Relaxed structures from a DFT study of a Si dangling bond (backed by three Si) near the interface of HfO2 on Si(001)

They can include metastable forms and reference structures, such as a clean host or a free molecule. Learned potentials proposed many of the starting structures, and made any amorphous part.

A reaction's end (H6Hf39NO90Si104, net moment 1 μB), relaxed in r2SCAN:
240
Lattice="10.8885 0 0 0 10.8885 0 -0.3885 -0.5417 31.6355" pbc="T T T"
O 1.341 9.379 0.154
O 1.138 4.16 0.263
Si 7.643 8.412 0.395
Si 0.169 10.506 0.389
Si 5.358 10.727 0.429
Si 2.393 3.126 0.541
Si 5.794 5.049 0.714
Si 10.872 5.275 0.653
Si 2.398 8.247 0.692
Si 7.383 3.256 0.847
Si 1.231 1.355 1.674
Si 9.335 9.511 1.692
Si 6.53 1.35 1.848
Si 9.29 4.096 1.936
Si 3.956 4.164 1.925
Si 6.685 6.843 1.906
Si 3.924 9.535 1.884
Si 1.153 6.79 1.996
Si 8.023 0.014 3.114
Si 10.72 2.654 3.137
Si 2.545 0.055 3.173
Si 5.277 8.168 3.239
Si 10.629 8.194 3.21
Si 5.215 2.713 3.268
Si 2.588 5.483 3.296
Si 8.037 5.527 3.311
Si 9.355 1.349 4.539
Si 1.186 4.052 4.536
Si 1.157 9.564 4.526
Si 6.667 9.555 4.533
Si 3.873 1.356 4.62
Si 6.624 4.103 4.577
Si 3.915 6.846 4.639
Si 9.38 6.852 4.665
Si 5.289 -0.001 5.917
Si 10.696 0.004 5.925
Si 7.999 2.724 5.907
Si 10.752 5.436 5.931
Si 2.515 8.207 5.928
Si 2.524 2.731 5.954
Si 5.268 5.45 5.963
Si 7.984 8.21 5.956
Si 1.163 1.364 7.291
Si 6.638 1.365 7.291
Si 3.898 4.087 7.318
Si 9.364 4.084 7.269
Si 1.199 6.807 7.31
Si 6.633 6.829 7.296
Si 3.91 9.539 7.275
Si 9.35 9.544 7.32
Si 2.548 0.009 8.622
Si 10.708 2.733 8.648
Si 8.011 5.458 8.618
Si 5.251 8.168 8.645
Si 7.985 0.008 8.679
Si 5.272 2.717 8.661
Si 2.552 5.451 8.69
Si 10.706 8.162 8.664
Si 3.883 1.351 10.011
Si 9.36 1.381 10.016
Si 1.175 4.073 10.037
Si 6.656 4.111 9.978
Si 3.932 6.806 10.04
Si 9.351 6.785 10.026
Si 1.211 9.53 9.989
Si 6.598 9.52 10.023
Si -0.134 0.018 11.338
Si 8.014 2.776 11.347
Si 5.221 -0.011 11.382
Si 2.538 2.703 11.397
Si 5.302 5.424 11.379
Si 10.717 5.435 11.407
Si 7.939 8.114 11.363
Si 2.558 8.177 11.368
Si 6.578 1.45 12.627
Si 9.352 9.517 12.586
Si 3.935 4.057 12.727
Si 1.239 6.792 12.727
Si 1.19 1.346 12.795
Si 9.361 4.082 12.796
Si 6.62 6.751 12.81
Si 3.878 9.507 12.791
Si 7.984 0.067 13.808
Si 10.684 8.166 13.958
Si 5.267 2.714 14.134
Si 2.644 5.435 14.099
Si 5.212 8.103 14.144
Si 2.537 -0.011 14.194
Si -0.131 2.746 14.171
Si 7.991 5.388 14.208
Si 6.681 9.61 15.146
Si 9.237 1.337 15.304
Si 9.467 6.779 15.412
Si 1.116 9.433 15.429
Si 1.311 4.107 15.517
Si 3.961 1.318 15.565
Si 6.594 4.036 15.609
Si 3.92 6.741 15.647
Si 8.103 8.35 16.427
Si 10.318 -0.28 16.553
Si 5.551 -0.006 16.747
Si 0.336 5.878 16.72
Si 1.979 7.634 16.664
Si 7.678 2.304 16.793
Si 2.909 2.973 16.893
Si 5.143 5.213 17.107
O 9.169 9.493 17.191
O 6.631 1.119 17.329
O 6.962 7.653 17.311
O 4.029 4.027 17.574
O 10.58 0.426 18.017
H 8.376 2.847 17.983
O 5 9.893 17.95
H 2.153 8.069 18.067
O -0.014 5.416 18.227
O 2.352 2.328 18.289
O 5.74 5.756 18.534
Hf 5.98 7.99 19.036
Hf 9.224 10.219 19.303
O 7.727 8.957 19.392
Hf 0.992 1.385 19.454
O 1.672 10.284 19.522
O 3.912 7.88 19.562
Hf 3.676 9.986 19.687
O 10.565 2.823 19.772
O 8.57 6.13 19.833
O 8.073 0.883 19.877
O 4.317 1.052 19.92
O 5.968 3 20.019
Hf 10.108 4.841 19.961
Hf 3.929 3.159 20.181
O 10.122 8.726 20.281
Hf 6.83 4.945 20.441
O 2.474 4.546 20.469
O 8.498 3.757 20.65
O 5.498 9.721 20.601
O 10.482 0.362 20.774
Hf 6.233 0.903 20.761
O 6.522 7.123 20.755
O 4.812 5.05 21.035
O 2.079 1.953 21.059
Hf 3.33 6.606 21.119
Hf 8.398 7.838 21.171
Hf 9.204 1.992 21.373
O 0.343 5.253 21.534
Hf 0.858 9.555 21.459
O 1.517 7.622 21.561
O 2.95 10.047 21.615
O 7.654 9.849 21.869
O 7.306 1.927 22.18
O 4.039 2.868 22.216
Hf 1.664 3.792 22.277
O 4.418 7.657 22.313
O 9.137 6.318 22.407
O -0.225 2.803 22.547
O 6.898 4.91 22.49
O 5.245 0.448 22.63
Hf 3.201 0.842 22.727
Hf 5.72 9.086 22.726
O 10.186 8.704 22.828
O 3.028 5.434 22.906
Hf 0.157 6.736 22.992
O 1.075 -0.27 23.24
Hf 5.003 4.52 23.196
O 7.429 7.936 23.252
O 9.217 0.748 23.397
O 2.046 2.232 23.667
Hf 8.634 9.723 23.723
Hf 7.844 5.98 24.015
Hf 0.212 1.452 24.065
Hf 6.803 1.461 24.096
O 0.865 5.019 24.05
O 1.632 7.715 24.325
O 5.92 3.201 24.398
O 6.699 10.331 24.398
O 3.304 -0.272 24.486
O 5.738 5.966 24.503
O 4.989 8.569 24.735
O 9.939 6.623 24.841
Hf 2.613 5.985 24.931
O 3.658 4.239 25.026
O 8.548 4.377 25.202
Hf 1.669 9.546 25.259
O 0.279 2.833 25.519
O 5.179 1.279 25.595
O 8.882 9.571 25.71
O 0.719 0.354 25.767
O 7.998 1.488 25.772
Hf 10.518 4.766 25.781
O 7.66 7.006 25.845
Hf 4.792 10.238 25.885
Hf 5.682 7.229 26.084
Hf 4.433 2.99 26.299
O 1.416 5.629 26.529
O 3.66 6.819 26.467
Hf 9.422 7.699 26.599
O 0.363 8.662 26.739
O 3.068 9.456 26.779
Hf 7.822 3.276 26.868
O 5.949 4.171 26.88
O 6.255 9.185 27.033
Hf 8.031 -0.165 27.293
Hf 0.548 1.793 27.314
O 2.606 2.639 27.267
O 9.801 3.324 27.353
O 9.898 5.916 27.523
O 4.517 0.286 27.937
O 9.846 0.476 27.866
O 7.149 1.687 28.051
Hf 2.314 6.62 28.105
O 6.132 6.728 28.099
O 8.918 8.868 28.222
O 1.462 0.178 28.525
O 3.713 5.277 28.617
O 7.811 4.341 28.715
Hf -0.047 9.687 28.68
O 4.775 2.933 28.804
Hf 3.145 9.89 28.8
Hf 5.86 4.886 28.872
O 0.686 2.921 29
O 1.663 8.425 29.003
Hf 2.609 3.578 29.102
Hf 10.119 4.495 29.097
O 6.97 -0.461 29.186
O 1.253 5.299 29.185
Hf 6.4 8.463 29.167
Hf 5.643 1.135 29.267
O 4.426 8.444 29.273
H 9.227 1.783 29.469
N 9.329 2.547 30.135
O 7.497 7.372 30.513
O 10.229 10.274 30.504
O 4.43 -0.023 30.65
H 8.423 2.679 30.581
H 9.981 2.206 30.834
O 2.793 2.469 30.764
O 5.343 4.935 30.794
O 9.844 5.284 30.919
H 2.662 7.013 31.183
O 6.103 9.051 31.606

A reaction's end (H6Hf39NO90Si104, net moment 1 μB), relaxed in r2SCAN:
240
Lattice="10.8885 0 0 0 10.8885 0 -0.3885 -0.5417 31.6355" pbc="T T T"
O 6.51 9.61 0.012
O 1.335 9.372 0.167
O 1.189 4.15 0.317
Si 7.664 8.425 0.398
Si 0.173 10.504 0.405
Si 5.388 10.764 0.443
Si 2.429 3.098 0.523
Si 7.532 3.114 0.706
Si 5.884 4.993 0.66
Si 10.85 5.182 0.654
Si 2.406 8.238 0.67
Si 1.262 1.336 1.677
Si 9.346 9.506 1.717
Si 6.544 1.373 1.904
Si 4.028 4.122 1.895
Si 1.147 6.759 1.943
Si 6.734 6.795 1.889
Si 3.947 9.518 1.865
Si 9.303 4.027 1.965
Si 8.029 0.001 3.136
Si 2.569 0.025 3.171
Si 10.756 2.618 3.156
Si 2.611 5.453 3.237
Si 5.303 8.13 3.208
Si 10.65 8.165 3.201
Si 5.225 2.696 3.308
Si 8.067 5.489 3.315
Si 9.381 1.318 4.549
Si 1.226 4.03 4.52
Si 1.177 9.534 4.517
Si 6.681 9.517 4.525
Si 3.887 1.328 4.626
Si 6.645 4.085 4.591
Si 3.93 6.814 4.602
Si 9.407 6.819 4.658
Si 5.306 -0.034 5.916
Si 10.717 -0.029 5.931
Si 8.023 2.7 5.914
Si 10.784 5.408 5.925
Si 2.537 8.175 5.914
Si 8.003 8.177 5.95
Si 2.542 2.706 5.957
Si 5.277 5.435 5.958
Si 1.18 1.339 7.287
Si 6.658 1.335 7.284
Si 3.918 4.062 7.311
Si 9.391 4.061 7.263
Si 1.224 6.78 7.3
Si 6.649 6.805 7.29
Si 3.927 9.507 7.266
Si 9.367 9.511 7.315
Si 2.564 -0.018 8.621
Si 8.027 5.433 8.615
Si 5.268 8.145 8.647
Si 8.002 -0.019 8.681
Si 5.291 2.692 8.659
Si 10.725 2.708 8.651
Si 2.57 5.425 8.691
Si 10.726 8.133 8.664
Si 3.9 1.327 10.002
Si 9.376 1.356 10.011
Si 1.193 4.048 10.033
Si 6.672 4.086 9.971
Si 3.949 6.781 10.034
Si 9.368 6.759 10.019
Si 1.225 9.505 9.983
Si 6.614 9.495 10.02
Si -0.122 -0.005 11.342
Si 8.027 2.753 11.349
Si 5.235 -0.033 11.385
Si 2.554 2.678 11.401
Si 5.317 5.4 11.381
Si 10.728 5.412 11.411
Si 7.955 8.091 11.367
Si 2.57 8.152 11.367
Si 6.591 1.428 12.622
Si 9.367 9.492 12.587
Si 3.95 4.034 12.722
Si 1.251 6.768 12.722
Si 1.203 1.323 12.792
Si 9.372 4.06 12.792
Si 6.635 6.728 12.806
Si 3.889 9.485 12.783
Si 7.995 0.043 13.823
Si 10.697 8.145 13.969
Si 5.286 2.697 14.139
Si 2.652 5.412 14.102
Si 5.222 8.082 14.145
Si 2.549 -0.036 14.195
Si -0.125 2.723 14.171
Si 8.001 5.367 14.216
Si 6.676 9.594 15.147
Si 9.244 1.324 15.309
Si 9.47 6.764 15.414
Si 1.127 9.416 15.436
Si 3.97 1.303 15.544
Si 1.306 4.09 15.505
Si 6.601 4.023 15.615
Si 3.925 6.725 15.638
Si 8.101 8.339 16.452
Si 10.328 10.598 16.565
Si 0.34 5.863 16.736
Si 1.99 7.619 16.669
Si 5.549 -0.019 16.76
Si 7.687 2.294 16.807
Si 2.902 2.949 16.885
Si 5.135 5.201 17.111
O 9.176 9.479 17.183
O 6.638 1.103 17.313
O 6.957 7.643 17.319
O 4.014 4.017 17.521
O 4.986 9.885 17.943
O 10.586 0.415 18.019
H 8.384 2.832 17.998
H 2.182 8.048 18.071
O 2.329 2.276 18.243
O -0.008 5.402 18.234
O 5.712 5.751 18.531
Hf 5.963 7.98 19.065
Hf 9.233 10.22 19.313
O 7.717 8.97 19.392
Hf 1 1.393 19.481
O 1.666 10.279 19.53
O 3.898 7.866 19.57
Hf 3.668 9.984 19.713
O 10.567 2.827 19.762
O 8.572 6.127 19.828
O 8.087 0.885 19.871
O 4.362 1.032 19.932
O 5.993 3.014 20.015
Hf 10.108 4.842 19.991
Hf 3.98 3.14 20.279
O 10.112 8.724 20.293
O 2.496 4.522 20.492
Hf 6.835 4.927 20.471
O 5.485 9.669 20.605
O 8.515 3.763 20.696
O 6.521 7.099 20.746
O 10.486 0.362 20.773
Hf 6.264 0.802 20.797
O 2.105 1.946 21.072
O 4.821 5.038 21.076
Hf 3.331 6.589 21.148
Hf 8.382 7.842 21.172
Hf 9.199 1.981 21.396
O 0.36 5.271 21.54
Hf 0.859 9.563 21.477
O 1.523 7.633 21.571
O 2.953 10.044 21.627
O 7.599 9.911 21.875
O 7.293 1.902 22.186
O 4.078 2.842 22.28
Hf 1.663 3.802 22.302
O 4.414 7.644 22.335
O 9.141 6.344 22.393
O -0.215 2.812 22.534
O 6.905 4.931 22.507
O 5.23 0.406 22.647
Hf 3.186 0.824 22.78
O 10.181 8.737 22.834
Hf 5.678 9.083 22.814
O 3.032 5.423 22.936
Hf 0.161 6.763 23.002
O 1.098 -0.247 23.238
O 7.425 7.968 23.23
O 9.249 0.745 23.347
Hf 5.023 4.527 23.263
O 2.041 2.248 23.689
Hf 8.616 9.756 23.718
Hf 7.839 6.018 24.019
Hf 0.202 1.463 24.074
Hf 6.746 1.474 24.106
O 0.862 5.036 24.051
O 1.629 7.731 24.34
O 6.015 3.254 24.425
O 3.303 -0.298 24.504
O 5.741 5.992 24.522
O 6.685 10.333 24.451
O 9.931 6.664 24.821
O 4.975 8.56 24.787
Hf 2.617 5.994 24.967
O 3.669 4.253 25.094
O 8.546 4.433 25.179
Hf 1.656 9.56 25.293
O 5.088 1.312 25.542
O 0.193 2.85 25.495
O 8.006 1.52 25.711
O 8.884 9.614 25.696
O 0.698 0.383 25.78
Hf 10.511 4.803 25.755
O 7.655 7.039 25.845
Hf 4.78 10.253 25.946
Hf 5.68 7.204 26.164
Hf 4.33 2.948 26.415
O 1.397 5.663 26.539
O 3.639 6.84 26.508
Hf 9.411 7.772 26.576
Hf 7.765 3.312 26.791
O 0.365 8.693 26.754
O 3.044 9.486 26.807
O 5.904 4.166 26.891
O 6.228 9.126 27.051
Hf 8.002 -0.145 27.309
Hf 0.431 1.832 27.334
O 2.372 2.713 27.253
O 9.759 3.39 27.318
O 9.881 5.991 27.484
O 4.53 0.322 27.942
O 9.796 0.487 27.88
O 7.08 1.704 27.934
Hf 2.303 6.686 28.135
O 6.099 6.659 28.169
O 8.921 8.888 28.215
O 1.426 0.235 28.547
O 4.521 2.93 28.571
O 7.846 4.322 28.699
O 3.624 5.295 28.703
Hf -0.045 9.717 28.701
Hf 3.173 10.007 28.82
Hf 5.773 4.726 28.944
Hf 10.028 4.623 28.995
O 1.652 8.486 29.028
O 6.944 -0.463 29.135
O 0.459 2.963 29.096
Hf 2.439 3.616 29.093
O 1.145 5.375 29.161
Hf 6.364 8.451 29.162
O 4.394 8.498 29.291
Hf 5.757 1.294 29.359
H 6.106 3.067 30.105
H 8.107 2.31 30.183
O 7.545 7.425 30.517
O 10.193 10.278 30.538
O 4.476 0.044 30.684
O 2.76 2.469 30.712
N 7.635 1.698 30.848
O 5.237 5.108 30.847
O 9.733 5.067 30.922
H 8.238 0.885 30.985
H 2.664 7.019 31.152

A reaction's end (H6Hf39NO90Si104, net moment 1 μB), relaxed in r2SCAN:
240
Lattice="10.8885 0 0 0 10.8885 0 -0.3885 -0.5417 31.6355" pbc="T T T"
O 1.341 9.378 0.155
O 1.139 4.16 0.265
Si 7.643 8.413 0.396
Si 0.169 10.506 0.389
Si 5.359 10.729 0.429
Si 2.394 3.127 0.541
Si 5.796 5.046 0.715
Si 10.872 5.275 0.652
Si 2.398 8.246 0.693
Si 7.385 3.254 0.848
Si 1.232 1.355 1.674
Si 9.335 9.511 1.693
Si 6.53 1.35 1.849
Si 9.29 4.096 1.936
Si 3.956 4.163 1.925
Si 6.685 6.842 1.905
Si 3.925 9.536 1.884
Si 1.153 6.789 1.996
Si 8.022 0.013 3.115
Si 10.72 2.654 3.137
Si 2.546 0.054 3.173
Si 5.277 8.168 3.239
Si 10.629 8.194 3.21
Si 5.215 2.712 3.269
Si 2.587 5.482 3.296
Si 8.037 5.526 3.311
Si 9.355 1.349 4.539
Si 1.186 4.051 4.537
Si 1.156 9.563 4.526
Si 6.667 9.555 4.533
Si 3.872 1.356 4.621
Si 6.624 4.103 4.577
Si 3.915 6.846 4.638
Si 9.38 6.852 4.665
Si 5.289 -0.001 5.917
Si 10.696 0.004 5.925
Si 7.999 2.724 5.907
Si 10.752 5.435 5.932
Si 2.515 8.207 5.928
Si 2.523 2.731 5.955
Si 5.268 5.45 5.963
Si 7.984 8.21 5.956
Si 1.163 1.364 7.292
Si 6.638 1.365 7.291
Si 3.898 4.087 7.318
Si 9.364 4.084 7.269
Si 1.199 6.807 7.31
Si 6.633 6.829 7.296
Si 3.91 9.539 7.275
Si 9.35 9.544 7.321
Si 2.548 0.009 8.623
Si 10.708 2.733 8.648
Si 8.011 5.458 8.618
Si 5.251 8.168 8.646
Si 7.985 0.008 8.68
Si 5.272 2.718 8.662
Si 2.552 5.451 8.69
Si 10.706 8.162 8.665
Si 3.883 1.351 10.012
Si 9.36 1.381 10.017
Si 1.175 4.073 10.037
Si 6.656 4.111 9.978
Si 3.932 6.807 10.04
Si 9.351 6.785 10.026
Si 1.211 9.53 9.99
Si 6.598 9.52 10.023
Si -0.134 0.018 11.339
Si 8.013 2.777 11.348
Si 5.221 -0.011 11.382
Si 2.538 2.703 11.397
Si 5.301 5.424 11.379
Si 10.717 5.436 11.408
Si 7.939 8.114 11.363
Si 2.557 8.177 11.368
Si 6.578 1.451 12.627
Si 9.352 9.518 12.587
Si 3.934 4.057 12.727
Si 1.239 6.792 12.727
Si 1.19 1.347 12.796
Si 9.361 4.082 12.796
Si 6.62 6.751 12.81
Si 3.878 9.508 12.791
Si 7.984 0.068 13.808
Si 10.684 8.166 13.958
Si 5.266 2.714 14.134
Si 2.644 5.435 14.099
Si 5.212 8.104 14.144
Si 2.537 -0.011 14.194
Si -0.131 2.746 14.172
Si 7.991 5.389 14.208
Si 6.681 9.611 15.147
Si 9.236 1.338 15.306
Si 9.467 6.78 15.412
Si 1.116 9.434 15.43
Si 1.312 4.107 15.517
Si 3.961 1.318 15.565
Si 6.593 4.037 15.608
Si 3.921 6.741 15.647
Si 8.103 8.351 16.427
Si 10.319 -0.279 16.553
Si 5.551 -0.005 16.747
Si 0.337 5.878 16.72
Si 1.979 7.635 16.663
Si 7.676 2.305 16.793
Si 2.909 2.973 16.893
Si 5.143 5.213 17.108
O 9.17 9.493 17.191
O 6.63 1.12 17.329
O 6.963 7.652 17.311
O 4.03 4.027 17.575
O 10.58 0.426 18.018
H 8.371 2.852 17.984
O 5.001 9.893 17.95
H 2.155 8.07 18.067
O -0.014 5.416 18.227
O 2.352 2.327 18.289
O 5.741 5.756 18.535
Hf 5.981 7.989 19.036
Hf 9.225 10.218 19.304
O 7.728 8.956 19.392
Hf 0.993 1.384 19.454
O 1.672 10.283 19.522
O 3.912 7.879 19.562
Hf 3.676 9.986 19.687
O 10.566 2.822 19.772
O 8.571 6.13 19.834
O 8.074 0.882 19.876
O 4.318 1.051 19.92
O 5.969 2.999 20.019
Hf 10.109 4.84 19.961
Hf 3.929 3.158 20.182
O 10.124 8.725 20.282
Hf 6.831 4.944 20.441
O 2.475 4.545 20.47
O 8.499 3.757 20.65
O 5.499 9.72 20.6
O 10.483 0.361 20.775
Hf 6.234 0.902 20.759
O 6.523 7.122 20.756
O 4.812 5.048 21.036
O 2.081 1.953 21.059
Hf 3.332 6.605 21.119
Hf 8.399 7.837 21.171
Hf 9.204 1.991 21.372
O 0.344 5.253 21.534
Hf 0.859 9.554 21.459
O 1.518 7.621 21.561
O 2.951 10.047 21.615
O 7.654 9.848 21.869
O 7.307 1.927 22.179
O 4.042 2.866 22.217
Hf 1.664 3.792 22.277
O 4.418 7.657 22.313
O 9.138 6.318 22.407
O -0.224 2.802 22.547
O 6.899 4.91 22.49
O 5.246 0.446 22.63
Hf 3.202 0.841 22.727
Hf 5.721 9.085 22.726
O 10.186 8.704 22.828
O 3.029 5.432 22.907
Hf 0.158 6.736 22.992
O 1.076 -0.271 23.24
Hf 5.005 4.518 23.197
O 7.429 7.936 23.252
O 9.217 0.747 23.396
O 2.047 2.231 23.666
Hf 8.635 9.723 23.723
O 0.866 5.018 24.05
Hf 7.844 5.979 24.015
Hf 0.213 1.451 24.065
Hf 6.803 1.461 24.095
O 1.633 7.714 24.325
O 5.927 3.203 24.4
O 6.699 10.331 24.398
O 3.303 -0.273 24.485
O 5.738 5.967 24.502
O 4.989 8.568 24.735
O 9.94 6.623 24.841
Hf 2.615 5.983 24.931
O 3.659 4.236 25.028
O 8.549 4.377 25.201
Hf 1.669 9.545 25.259
O 0.279 2.833 25.518
O 5.176 1.28 25.591
O 8.882 9.57 25.709
O 0.718 0.354 25.767
O 7.998 1.488 25.771
Hf 10.519 4.765 25.781
O 7.66 7.005 25.845
Hf 4.793 10.238 25.884
Hf 5.682 7.229 26.084
Hf 4.432 2.988 26.305
O 1.417 5.628 26.529
O 3.661 6.818 26.467
Hf 9.421 7.699 26.599
O 0.363 8.661 26.74
O 3.068 9.455 26.778
Hf 7.82 3.277 26.865
O 5.949 4.173 26.879
O 6.255 9.185 27.033
Hf 8.031 -0.164 27.292
Hf 0.547 1.793 27.314
O 2.602 2.639 27.268
O 9.8 3.324 27.351
O 9.898 5.916 27.523
O 4.517 0.287 27.935
O 9.845 0.475 27.867
O 7.146 1.688 28.048
Hf 2.312 6.619 28.105
O 6.131 6.728 28.1
O 8.916 8.868 28.221
O 1.461 0.177 28.525
O 3.711 5.277 28.619
O 7.81 4.342 28.713
Hf -0.047 9.687 28.68
O 4.772 2.933 28.797
Hf 3.145 9.889 28.798
Hf 5.859 4.886 28.871
O 0.683 2.92 29.001
O 1.664 8.425 29.003
Hf 2.606 3.578 29.102
Hf 10.116 4.495 29.096
O 6.97 -0.46 29.185
O 1.251 5.299 29.185
Hf 6.402 8.464 29.166
Hf 5.642 1.135 29.266
O 4.428 8.447 29.274
H 9.223 1.784 29.468
N 9.325 2.548 30.133
O 7.497 7.373 30.513
O 10.229 10.273 30.505
O 4.432 -0.02 30.65
H 8.418 2.68 30.577
H 9.976 2.208 30.833
O 2.793 2.47 30.764
O 5.345 4.929 30.794
O 9.844 5.284 30.918
H 2.661 7.011 31.184
O 6.104 9.053 31.607

A reaction's end (H6Hf39NO90Si104, net moment 1 μB), relaxed in r2SCAN:
240
Lattice="10.8885 0 0 0 10.8885 0 -0.3885 -0.5417 31.6355" pbc="T T T"
O 1.459 9.37 0.122
O 1.18 4.146 0.287
Si 7.614 8.415 0.353
Si 0.28 10.477 0.364
Si 5.341 10.724 0.415
Si 2.414 3.095 0.543
H 8.835 0.108 0.701
Si 5.865 4.965 0.743
Si 10.851 5.185 0.651
Si 2.457 8.206 0.703
Si 7.463 3.155 0.82
Si 9.233 9.711 1.533
Si 1.261 1.327 1.695
Si 6.511 1.328 1.894
Si 3.975 4.136 1.931
Si 1.118 6.775 1.949
Si 6.713 6.815 1.891
Si 3.95 9.514 1.91
Si 9.309 4.034 1.971
Si 2.564 0.027 3.196
Si 7.961 -0.018 3.197
Si 10.733 2.605 3.165
Si 5.301 8.131 3.245
Si 10.636 8.198 3.197
Si 5.195 2.679 3.299
Si 2.568 5.465 3.268
Si 8.056 5.497 3.312
Si 1.194 4.026 4.542
Si 1.158 9.541 4.532
Si 9.351 1.315 4.564
Si 6.625 4.08 4.58
Si 3.906 6.816 4.623
Si 6.653 9.502 4.593
Si 3.871 1.334 4.653
Si 9.387 6.844 4.657
Si 5.28 -0.028 5.95
Si 10.697 -0.026 5.942
Si 8 2.707 5.919
Si 10.757 5.417 5.93
Si 2.52 8.181 5.929
Si 2.522 2.71 5.975
Si 5.263 5.426 5.959
Si 7.993 8.169 5.984
Si 1.157 1.344 7.305
Si 6.641 1.343 7.304
Si 3.902 4.066 7.328
Si 9.365 4.069 7.276
Si 1.203 6.785 7.313
Si 6.629 6.796 7.308
Si 3.901 9.512 7.295
Si 9.355 9.516 7.339
Si 2.543 -0.011 8.637
Si 8.01 5.434 8.63
Si 7.989 -0.013 8.691
Si 5.276 2.698 8.673
Si 10.706 2.716 8.658
Si 2.556 5.431 8.697
Si 5.253 8.145 8.656
Si 10.713 8.137 8.676
Si 3.884 1.332 10.02
Si 9.361 1.364 10.028
Si 1.177 4.055 10.044
Si 6.659 4.089 9.991
Si 3.934 6.787 10.05
Si 9.352 6.764 10.034
Si 1.211 9.51 10.003
Si 6.599 9.5 10.031
Si -0.133 0.002 11.348
Si 5.224 -0.028 11.389
Si 2.54 2.687 11.404
Si 8.016 2.758 11.36
Si 5.304 5.406 11.389
Si 10.719 5.418 11.414
Si 7.943 8.097 11.37
Si 2.562 8.16 11.378
Si 6.579 1.434 12.634
Si 9.353 9.503 12.594
Si 3.936 4.041 12.735
Si 1.24 6.777 12.734
Si 1.193 1.332 12.803
Si 9.365 4.067 12.804
Si 6.623 6.736 12.817
Si 3.882 9.493 12.799
Si 7.986 0.053 13.815
Si 10.688 8.154 13.964
Si 5.27 2.701 14.14
Si 2.646 5.422 14.105
Si 2.542 -0.024 14.199
Si -0.127 2.734 14.178
Si 7.996 5.376 14.215
Si 5.218 8.091 14.151
Si 6.685 9.598 15.155
Si 9.238 1.327 15.308
Si 9.472 6.769 15.418
Si 1.122 9.423 15.433
Si 1.313 4.096 15.524
Si 3.964 1.307 15.57
Si 6.597 4.025 15.613
Si 3.923 6.731 15.649
Si 8.113 8.344 16.434
Si 10.328 -0.284 16.555
Si 0.341 5.87 16.726
Si 1.983 7.625 16.668
Si 5.554 -0.014 16.751
Si 7.681 2.295 16.798
Si 2.914 2.965 16.895
Si 5.145 5.205 17.107
O 9.181 9.488 17.196
O 6.636 1.108 17.335
O 6.975 7.647 17.321
O 4.032 4.021 17.572
O 10.59 0.429 18.016
H 8.382 2.84 17.987
O 5.002 9.886 17.956
H 2.158 8.059 18.072
O -0.009 5.417 18.236
O 2.358 2.321 18.291
O 5.737 5.755 18.533
Hf 5.974 7.995 19.031
Hf 9.231 10.226 19.299
O 7.72 8.977 19.395
Hf 0.996 1.394 19.457
O 1.672 10.289 19.528
O 3.908 7.878 19.568
Hf 3.675 9.99 19.694
O 10.577 2.836 19.777
O 8.576 6.144 19.832
O 8.088 0.894 19.87
O 4.333 1.051 19.922
O 5.976 3.007 20.012
Hf 10.115 4.854 19.973
Hf 3.946 3.158 20.198
O 10.118 8.736 20.291
Hf 6.83 4.947 20.431
O 2.487 4.548 20.479
O 5.49 9.713 20.607
O 8.504 3.77 20.651
O 6.519 7.121 20.739
O 10.489 0.372 20.771
Hf 6.249 0.88 20.76
O 4.819 5.05 21.047
O 2.091 1.962 21.064
Hf 3.341 6.608 21.129
Hf 8.386 7.841 21.156
Hf 9.211 2.001 21.374
O 0.358 5.276 21.539
Hf 0.862 9.575 21.464
O 1.527 7.642 21.567
O 2.953 10.062 21.623
O 7.623 9.899 21.869
O 7.305 1.935 22.169
O 4.063 2.866 22.235
Hf 1.669 3.806 22.279
O 4.422 7.664 22.319
O 9.149 6.346 22.399
O -0.221 2.829 22.547
O 6.908 4.935 22.482
O 5.246 0.452 22.631
Hf 3.201 0.86 22.736
Hf 5.701 9.107 22.746
O 10.195 8.735 22.84
O 3.046 5.427 22.928
Hf 0.173 6.766 22.991
O 1.08 -0.244 23.245
Hf 5.027 4.52 23.217
O 7.426 7.963 23.228
O 9.242 0.761 23.352
O 2.044 2.256 23.674
Hf 8.628 9.759 23.692
Hf 7.845 6.008 23.997
Hf 0.21 1.48 24.074
Hf 6.779 1.485 24.076
O 0.877 5.041 24.055
O 1.654 7.723 24.332
O 6.019 3.258 24.412
O 6.689 10.353 24.427
O 3.303 -0.259 24.48
O 5.734 5.997 24.493
O 4.972 8.59 24.744
O 9.948 6.658 24.825
Hf 2.631 5.986 24.946
O 3.679 4.233 25.086
O 8.563 4.428 25.194
Hf 1.658 9.574 25.244
O 5.12 1.332 25.548
O 0.252 2.865 25.526
O 8.043 1.527 25.702
O 8.878 9.612 25.681
O 0.721 0.401 25.78
Hf 10.53 4.81 25.758
O 7.661 7.039 25.823
Hf 4.775 10.275 25.894
Hf 5.687 7.255 26.08
Hf 4.398 2.981 26.401
O 1.424 5.67 26.548
O 3.684 6.814 26.489
Hf 9.414 7.767 26.555
O 0.351 8.707 26.704
Hf 7.804 3.284 26.801
O 3.045 9.468 26.763
O 5.95 4.198 26.882
O 6.24 9.189 27.031
Hf 8.013 -0.146 27.263
Hf 0.483 1.831 27.34
O 2.509 2.705 27.321
O 9.779 3.392 27.349
O 9.894 5.993 27.502
O 4.491 0.305 27.909
O 9.809 0.513 27.853
O 7.042 1.67 27.894
Hf 2.366 6.691 28.119
O 6.141 6.729 28.101
O 8.915 8.905 28.192
O 1.442 0.231 28.51
Hf -0.054 9.721 28.642
O 4.722 2.949 28.727
O 3.695 5.305 28.718
O 7.82 4.26 28.753
Hf 3.133 9.954 28.787
Hf 5.852 4.891 28.862
Hf 10.132 4.632 29.007
O 1.639 8.467 28.977
O 0.544 2.978 29.082
Hf 2.523 3.622 29.139
O 6.951 -0.446 29.16
O 1.217 5.377 29.177
O 4.355 8.42 29.193
Hf 6.342 8.488 29.155
Hf 5.676 1.188 29.279
H 7.644 2.917 30.151
O 7.473 7.374 30.469
O 10.299 10.236 30.494
O 4.416 -0.029 30.627
H 8.004 1.396 30.66
N 7.3 2.135 30.731
O 2.781 2.453 30.742
O 5.453 4.783 30.799
O 9.749 5.075 30.904
H 2.746 6.961 31.211
O 6.019 9.001 31.542
